Relaxed crystal structures

UB2 (P6/mmm), relaxed in r2SCAN:
{"group": "P6/mmm", "cell": {"a": 3.086, "c": 4.054}, "sites": [["U", "1a", 0, 0, 0], ["B", "2d", "1/3", "2/3", 0.5]]}

WBe2 (P6/mmm), relaxed in r2SCAN:
{"group": "P6/mmm", "cell": {"a": 3.361, "c": 3.108}, "sites": [["W", "1a", 0, 0, 0], ["Be", "2d", "1/3", "2/3", 0.5]]}

ReBe2 (P6/mmm), relaxed in r2SCAN:
{"group": "P6/mmm", "cell": {"a": 3.351, "c": 2.987}, "sites": [["Re", "1a", 0, 0, 0], ["Be", "2d", "1/3", "2/3", 0.5]]}
